Relaxed point defects in BiSbSe3 (Pnma)

Each is one defect in a periodic cell, named by the atoms that it adds and removes. Nearby atoms may have rearranged, and its site needn't be the most stable one. Unless it was free, the lattice is the bulk crystal's, which may come from another functional.

One interstitial Se atom (Bi12Sb12Se37, charge +2), loosely relaxed in r2SCAN+rVV10:
61
Lattice="0 0 11.5781 11.9024 0 0 0 12.1959 0" pbc="T T T"
Sb 7.512 3.509 0.25
Sb 7.694 7.232 0.517
Se 1.476 2.964 0.583
Se 1.565 11.031 0.583
Sb 7.673 11.113 0.611
Se 1.476 6.99 0.673
Se 9.825 1.982 1.216
Se 5.249 3.156 1.498
Se 5.258 7.216 1.482
Se 5.27 11.275 1.56
Bi 0.028 4.934 1.867
Bi 0.101 9.091 1.898
Bi 0.507 0.9 2.213
Se 8.402 5.212 2.213
Se 8.453 9.111 2.268
Se 8.664 0.42 2.793
Se 2.451 5.027 3.518
Se 2.518 9.078 3.537
Se 2.781 0.974 3.706
Bi 6.013 9.251 3.847
Bi 6.008 1.165 3.948
Bi 6.015 5.209 3.85
Se 11.374 2.933 4.297
Se 11.253 7.121 4.334
Se 11.398 11.118 4.358
Se 7.532 11.304 5.03
Se 7.465 3.223 5.123
Sb 1.808 7.026 5.21
Se 7.441 7.232 5.152
Sb 1.854 3.041 5.367
Sb 1.879 11.009 5.399
Sb 10.21 0.949 6.243
Sb 10.132 5.064 6.261
Sb 10.191 9.056 6.293
Se 4.402 5.174 6.423
Se 4.479 9.298 6.427
Se 4.511 1.098 6.488
Se 0.696 0.964 7.312
Se 0.642 5.01 7.289
Se 0.695 9.109 7.353
Bi 5.793 7.227 7.645
Bi 5.848 3.173 7.747
Se 9.408 3.028 7.944
Bi 5.848 11.298 7.929
Se 9.441 7.062 8.014
Se 9.446 11.195 8.055
Se 3.415 3.158 9.315
Se 3.388 7.266 9.322
Se 3.469 11.288 9.344
Bi 11.757 3.032 9.494
Bi 11.85 11.053 9.573
Bi 11.825 7.061 9.665
Se 6.465 5.292 10.025
Se 6.562 1.14 10.092
Se 6.6 9.275 10.128
Se 10.025 0.948 10.622
Se 10.36 5.053 10.887
Se 10.398 9.107 10.912
Sb 4.033 5.239 11.049
Sb 4.16 1.188 11.103
Sb 4.161 9.262 11.125

One interstitial Se atom (Bi12Sb12Se37, charge +4), loosely relaxed in r2SCAN+rVV10:
61
Lattice="0 0 11.5781 11.9024 0 0 0 12.1959 0" pbc="T T T"
Sb 7.561 3.36 0.399
Sb 7.679 7.223 0.365
Sb 7.541 11.045 0.385
Se 1.537 3.001 0.608
Se 1.529 11.137 0.591
Se 1.559 7.075 0.66
Se 5.165 3.181 1.42
Se 5.235 7.242 1.4
Se 5.157 11.231 1.445
Bi 0.191 0.989 1.923
Bi 0.214 5.043 2.027
Bi 0.199 9.132 2.014
Se 8.365 5.298 2.15
Se 8.39 9.124 2.165
Se 8.652 2.408 2.937
Se 8.67 12.105 2.874
Bi 5.901 5.299 3.589
Se 2.552 9.112 3.64
Se 2.456 0.987 3.713
Bi 5.314 1.133 3.694
Se 2.551 5.054 3.655
Bi 5.956 9.204 3.674
Se 11.333 7.085 4.345
Se 11.441 3.036 4.39
Se 11.424 11.165 4.375
Se 7.287 3.047 4.775
Se 7.401 11.551 4.771
Se 7.492 7.231 4.948
Sb 1.83 7.078 5.364
Sb 1.835 11.052 5.519
Sb 1.844 3.066 5.551
Sb 10.181 1.003 6.308
Se 4.744 5.004 6.333
Sb 10.153 5.063 6.295
Sb 10.159 9.108 6.285
Se 4.654 9.223 6.372
Se 4.557 1.016 6.459
Se 0.643 0.994 7.382
Se 0.623 5.028 7.381
Bi 6.083 7.134 7.444
Se 0.633 9.155 7.379
Bi 5.887 3.019 7.973
Se 9.292 3.024 7.995
Se 9.422 7.103 8.01
Bi 5.867 11.224 7.971
Se 9.29 11.172 7.972
Se 3.476 7.17 9.141
Se 3.431 3.119 9.238
Se 3.424 11.25 9.235
Bi 11.579 3.027 9.741
Bi 11.784 7.112 9.731
Bi 11.573 11.202 9.728
Se 6.542 1.059 10.113
Se 6.566 5.145 10.074
Se 6.543 9.212 10.087
Sb 4.051 5.201 10.929
Sb 4.011 9.12 10.925
Sb 4.08 1.07 11.045
Se 10.335 5.136 11.033
Se 10.329 9.122 11.015
Se 10.181 1.034 11.137

One interstitial Se atom (Bi12Sb12Se37, charge -1, atomic moments summing to 0.6 μB), relaxed in r2SCAN+rVV10:
61
Lattice="0 0 11.5781 11.9024 0 0 0 12.1959 0" pbc="T T T"
Sb 8.154 3.065 0.369
Sb 7.691 7.108 0.496
Sb 7.684 11.183 0.482
Se 1.468 7.116 0.648
Se 1.451 11.156 0.632
Se 1.471 3.03 0.741
Se 5.571 2.985 0.984
Se 5.278 7.049 1.464
Se 5.28 11.213 1.485
Bi 11.872 0.995 1.948
Bi 0.036 9.139 1.928
Bi 0.005 5.101 1.968
Se 8.549 1.036 2.185
Se 8.491 5.03 2.211
Se 8.446 9.136 2.207
Se 4.267 3.033 3.184
Se 2.397 9.172 3.533
Se 2.264 0.793 3.599
Se 2.314 5.323 3.616
Bi 6.126 1.028 3.942
Bi 6.076 9.144 3.911
Bi 6.061 5.102 3.967
Se 11.224 3.061 4.256
Se 11.108 7.195 4.349
Se 11.094 11.128 4.381
Sb 1.755 3.059 5.218
Se 7.546 3.094 5.19
Se 7.565 7.259 5.234
Se 7.547 11.054 5.227
Sb 1.636 7.232 5.322
Sb 1.618 11.094 5.323
Se 4.451 0.951 6.339
Se 4.374 9.083 6.341
Sb 9.996 9.191 6.338
Sb 10.108 1.056 6.363
Se 4.444 5.056 6.391
Sb 10.115 5.129 6.358
Se 0.646 1.062 7.288
Se 0.657 5.083 7.271
Se 0.524 9.14 7.398
Bi 5.833 3.004 7.708
Bi 5.841 7.122 7.698
Bi 5.813 11.105 7.68
Se 9.442 3.079 8.094
Se 9.382 7.063 8.115
Se 9.363 11.266 8.098
Se 3.397 3.01 9.245
Se 3.402 7.115 9.271
Se 3.382 11.112 9.257
Bi 11.815 7.179 9.633
Bi 11.822 11.177 9.616
Bi 11.867 3.091 9.651
Se 6.584 0.921 9.91
Se 6.606 5.096 9.913
Se 6.568 9.12 10.065
Se 10.417 1.079 10.884
Se 10.417 5.12 10.925
Se 10.345 9.196 10.913
Sb 4.188 0.953 10.985
Sb 4.218 5.027 10.987
Sb 4.134 9.094 11.026

One interstitial Se atom (Bi12Sb12Se37, charge +1, atomic moments summing to 0.7 μB), loosely relaxed in r2SCAN+rVV10:
61
Lattice="0 0 11.5781 11.9024 0 0 0 12.1959 0" pbc="T T T"
Sb 7.648 2.563 0.252
Sb 7.624 10.903 0.448
Sb 7.675 7.084 0.498
Se 1.591 3.115 0.614
Se 1.583 7.259 0.624
Se 1.511 11.273 0.638
Se 5.21 11.019 1.449
Se 5.379 2.953 1.481
Se 5.263 6.982 1.474
Bi 0.216 5.173 1.884
Bi 0.112 9.232 1.936
Bi 0.173 1.122 1.968
Se 9.384 3.618 2.026
Se 8.41 0.671 2.099
Se 8.396 9.049 2.235
Se 8.602 5.696 2.769
Se 2.5 9.268 3.542
Se 2.531 1.137 3.555
Se 2.586 5.172 3.577
Bi 6.057 0.935 3.806
Bi 5.951 9.088 3.856
Bi 5.975 5.012 3.95
Se 11.329 7.216 4.284
Se 11.265 11.311 4.273
Se 11.383 3.158 4.392
Se 7.477 2.955 5.086
Se 7.452 11.083 5.093
Se 7.384 7.113 5.196
Sb 1.821 7.249 5.295
Sb 1.77 11.299 5.285
Sb 1.896 3.172 5.35
Sb 10.179 1.182 6.291
Sb 10.194 5.232 6.295
Sb 10.152 9.281 6.282
Se 4.47 0.84 6.388
Se 4.404 8.951 6.433
Se 4.475 4.881 6.468
Se 0.673 1.12 7.316
Se 0.694 5.217 7.297
Se 0.664 9.281 7.255
Bi 5.823 11.005 7.64
Bi 5.897 2.869 7.734
Bi 5.839 6.961 7.798
Se 9.446 3.195 8.024
Se 9.443 7.244 8.03
Se 9.408 11.29 8.011
Se 3.478 2.89 9.273
Se 3.436 6.931 9.315
Se 3.412 11.015 9.286
Bi 11.824 3.197 9.647
Bi 11.835 7.279 9.634
Bi 11.771 11.299 9.611
Se 6.538 0.734 9.976
Se 6.662 4.887 10.046
Se 6.577 8.92 10.047
Se 10.404 1.179 10.924
Se 10.454 5.288 10.941
Se 10.377 9.286 10.946
Sb 4.113 0.784 11.018
Sb 4.232 4.859 11.049
Sb 4.132 8.935 11.07

One interstitial Se atom (Bi12Sb12Se37, charge +3, atomic moments summing to 0.7 μB), loosely relaxed in r2SCAN+rVV10:
61
Lattice="0 0 11.5781 11.9024 0 0 0 12.1959 0" pbc="T T T"
Sb 7.484 3.518 0.301
Sb 7.71 7.245 0.525
Se 1.485 2.978 0.577
Se 1.545 11.054 0.587
Sb 7.668 11.105 0.588
Se 1.482 6.987 0.671
Se 9.817 1.938 1.157
Se 5.238 3.158 1.522
Se 5.268 7.222 1.479
Se 5.268 11.273 1.553
Bi 0.026 4.94 1.867
Bi 0.089 9.091 1.894
Bi 0.519 0.925 2.201
Se 8.405 5.216 2.217
Se 8.456 9.122 2.269
Se 8.646 0.433 2.778
Se 2.449 5.021 3.525
Se 2.515 9.066 3.526
Se 2.751 0.953 3.729
Bi 6.013 9.262 3.832
Bi 6.01 5.218 3.875
Bi 6.002 1.191 3.964
Se 11.367 2.936 4.298
Se 11.247 7.117 4.338
Se 11.377 11.13 4.308
Se 7.542 11.328 5.012
Se 7.474 3.232 5.131
Se 7.449 7.245 5.146
Sb 1.813 7.022 5.197
Sb 1.829 3.053 5.399
Sb 1.847 10.993 5.381
Sb 10.2 0.952 6.246
Sb 10.142 5.059 6.273
Sb 10.167 9.031 6.295
Se 4.41 5.183 6.436
Se 4.488 9.304 6.431
Se 4.498 1.107 6.48
Se 0.692 0.954 7.306
Se 0.65 5.004 7.304
Se 0.681 9.095 7.343
Bi 5.817 7.238 7.631
Bi 5.853 3.172 7.754
Bi 5.851 11.295 7.917
Se 9.408 3.019 7.956
Se 9.434 7.051 8.019
Se 9.446 11.189 8.051
Se 3.424 3.164 9.319
Se 3.414 7.261 9.328
Se 3.487 11.296 9.354
Bi 11.768 3.024 9.484
Bi 11.867 11.011 9.52
Bi 11.824 7.047 9.69
Se 6.589 1.175 10.114
Se 6.511 5.259 10.063
Se 6.601 9.277 10.133
Se 10.019 0.916 10.591
Se 10.354 5.034 10.887
Se 10.399 9.101 10.904
Sb 4.167 1.197 11.108
Sb 4.041 5.254 11.056
Sb 4.164 9.269 11.139

One interstitial Bi atom (Bi13Sb12Se36, charge +3), loosely relaxed in r2SCAN+rVV10:
61
Lattice="0 0 11.5781 11.9024 0 0 0 12.1959 0" pbc="T T T"
Sb 7.787 3.063 0.447
Sb 7.732 7.084 0.369
Sb 7.786 11.109 0.442
Se 1.441 2.936 0.726
Se 1.43 11.227 0.725
Se 1.529 7.093 0.753
Se 5.273 7.082 1.354
Bi 3.47 0.951 1.483
Se 5.376 3.136 1.52
Se 5.379 11.009 1.535
Bi 11.739 1.007 2.071
Bi 0.103 5.093 2.107
Bi 0.088 9.087 2.124
Se 8.52 0.98 2.19
Se 8.459 5.067 2.171
Se 8.464 9.091 2.171
Se 2.486 5.055 3.618
Se 2.479 9.177 3.615
Bi 6.091 5.119 3.831
Se 2.149 1.023 3.922
Bi 6.245 1.012 3.9
Bi 6.11 9.09 3.852
Se 11.258 7.107 4.292
Se 11.182 3.117 4.427
Se 11.186 11.118 4.432
Se 7.568 3.121 5.091
Se 7.564 7.102 5.111
Se 7.573 11.118 5.098
Sb 1.783 7.115 5.294
Sb 1.655 3.228 5.539
Sb 1.666 11.017 5.521
Se 4.538 0.947 6.326
Sb 10.117 1.042 6.334
Se 4.477 5.071 6.356
Sb 10.051 5.148 6.434
Se 4.473 9.028 6.356
Sb 10.068 9.126 6.426
Se 0.605 1.031 7.362
Se 0.599 5.158 7.358
Se 0.61 9.083 7.362
Bi 5.938 3.04 7.551
Bi 5.929 11.083 7.56
Bi 5.913 7.062 7.669
Se 9.396 3.081 8.096
Se 9.395 11.17 8.09
Se 9.381 7.129 8.2
Se 3.363 3.115 9.021
Se 3.351 11.051 9.019
Se 3.447 7.076 9.268
Bi 11.775 11.224 9.634
Bi 11.776 3.077 9.658
Se 6.716 0.972 9.793
Bi 11.82 7.154 9.844
Se 6.603 5.017 10.026
Se 6.6 9.137 10.026
Sb 4.214 0.981 10.196
Se 10.357 1.057 10.947
Sb 4.197 5.103 11.019
Se 10.421 5.103 11.041
Sb 4.184 9.041 10.997
Se 10.429 9.227 11.039

One interstitial Bi atom (Bi13Sb12Se36, charge +1), loosely relaxed in r2SCAN+rVV10:
61
Lattice="0 0 11.5781 11.9024 0 0 0 12.1959 0" pbc="T T T"
Sb 7.833 7.296 0.517
Sb 7.831 11.348 0.577
Se 1.603 2.954 0.686
Sb 7.901 3.28 0.701
Se 1.589 7.021 0.681
Se 1.821 11.088 0.994
Se 5.399 11.32 1.539
Se 5.427 7.205 1.557
Se 5.498 3.381 1.787
Bi 0.18 5.002 1.938
Bi 0.182 0.965 2.077
Bi 0.128 8.987 2.051
Se 8.561 9.277 2.287
Se 8.533 1.126 2.362
Se 8.657 5.227 2.356
Se 2.552 5.033 3.603
Se 2.526 9.074 3.594
Se 2.555 1.001 3.65
Bi 6.116 9.236 3.828
Bi 6.081 1.189 3.908
Bi 6.22 5.227 3.991
Se 11.324 3.017 4.336
Se 11.312 7.059 4.328
Se 11.296 11.122 4.292
Se 7.467 11.326 5.11
Se 7.556 3.173 5.239
Se 7.616 7.335 5.198
Sb 1.849 7.029 5.331
Sb 1.84 3.003 5.351
Sb 1.784 11.097 5.365
Sb 10.105 1.027 6.191
Sb 10.123 8.981 6.196
Se 4.534 9.079 6.335
Sb 10.181 5.006 6.393
Se 4.469 1.061 6.532
Se 4.537 5.141 6.457
Se 0.59 0.938 7.25
Se 0.706 5.051 7.332
Se 0.599 9.127 7.291
Bi 5.981 7.146 7.706
Bi 5.928 11.198 7.654
Bi 5.922 3.085 7.828
Se 9.153 11.156 7.841
Se 9.477 2.985 8.068
Se 9.484 7.07 8.073
Se 3.336 10.503 8.955
Se 3.55 7.116 9.346
Se 3.52 3.251 9.357
Bi 11.385 11.119 9.393
Bi 11.848 2.98 9.694
Bi 11.901 7.097 9.671
Se 6.804 0.985 9.892
Se 6.725 5.156 10.113
Se 6.726 9.199 10.128
Sb 2.148 0.137 10.289
Se 10.479 5.059 10.95
Se 10.422 1.015 11.04
Se 10.45 9.068 11.012
Sb 4.293 5.207 11.067
Sb 4.312 9.064 11.089
Bi 4.581 1.45 11.366

One interstitial Bi atom (Bi13Sb12Se36, charge +2, atomic moments summing to 0.6 μB), loosely relaxed in r2SCAN+rVV10:
61
Lattice="0 0 11.5781 11.9024 0 0 0 12.1959 0" pbc="T T T"
Sb 7.735 2.883 0.333
Sb 7.745 7.221 0.335
Se 1.471 7.102 0.628
Sb 7.689 11.118 0.606
Se 1.452 2.968 0.662
Se 1.416 11.105 0.653
Se 5.367 3.081 1.452
Se 5.358 7.072 1.451
Se 5.253 11.106 1.554
Bi 11.9 5.022 1.805
Se 8.784 5.042 1.918
Bi 11.893 0.976 1.981
Bi 0.017 9.096 1.973
Se 8.4 0.983 2.253
Se 8.422 9.077 2.27
Se 2.353 0.931 3.529
Bi 6.598 5.313 3.469
Se 2.365 5.291 3.56
Se 2.406 9.136 3.567
Bi 6.013 0.972 3.842
Bi 5.971 9.142 3.894
Se 10.911 3.036 4.159
Se 11.14 11.16 4.314
Se 11.168 7.109 4.363
Sb 4.304 3.786 4.562
Se 7.408 11.157 5.135
Se 7.285 3.089 5.183
Se 7.454 7.208 5.249
Sb 1.684 11.155 5.238
Bi 1.359 2.958 5.393
Sb 1.647 7.224 5.403
Sb 9.932 0.997 6.323
Sb 9.964 5.141 6.345
Sb 10.045 9.17 6.312
Se 4.385 9.079 6.447
Se 4.357 0.926 6.459
Se 4.163 5.014 6.808
Se 0.484 0.981 7.277
Se 0.498 5.08 7.301
Se 0.557 9.181 7.318
Bi 5.779 11.122 7.676
Bi 5.845 7.134 7.843
Bi 5.764 2.918 7.924
Se 9.315 3.048 8.073
Se 9.346 7.134 8.094
Se 9.313 11.181 8.073
Se 3.408 7.091 9.327
Se 3.374 11.151 9.339
Se 3.377 2.945 9.429
Bi 11.734 3.016 9.607
Bi 11.82 7.187 9.648
Bi 11.717 11.18 9.723
Se 6.556 5.036 10.046
Se 6.514 0.934 10.127
Se 6.535 9.118 10.064
Se 10.29 1.039 10.939
Se 10.399 5.133 10.863
Sb 4.08 9.132 11.044
Se 10.309 9.159 10.953
Sb 4.084 0.921 11.146
Sb 4.168 5.031 11.139
